Relaxed surfaces of AlPt5Te2 (I4/mmm)

Miller indices refer to the conventional cell with roughly a = 4.0 Å, c = 19.6 Å. A slab's termination, or an adsorbate's site, needn't be the most stable one. Unless it was free, the lattice is the bulk crystal's, which may come from another functional.

A (001) slab (2 Al, 10 Pt and 4 Te atoms), relaxed in r2SCAN+D4:
16
Lattice="3.9441 0 0 0 3.9441 0 0 0 31.6198" pbc="T T F"
Te 0 0 7.16
Pt 1.972 0 8.925
Pt 0 1.972 8.925
Pt 0 0 10.829
Al 1.972 1.972 10.855
Pt 1.972 0 12.744
Pt 0 1.972 12.744
Te 0 0 14.517
Te 1.972 1.972 17.103
Pt 1.972 0 18.875
Pt 0 1.972 18.875
Al 0 0 20.764
Pt 1.972 1.972 20.791
Pt 1.972 0 22.695
Pt 0 1.972 22.695
Te 1.972 1.972 24.46
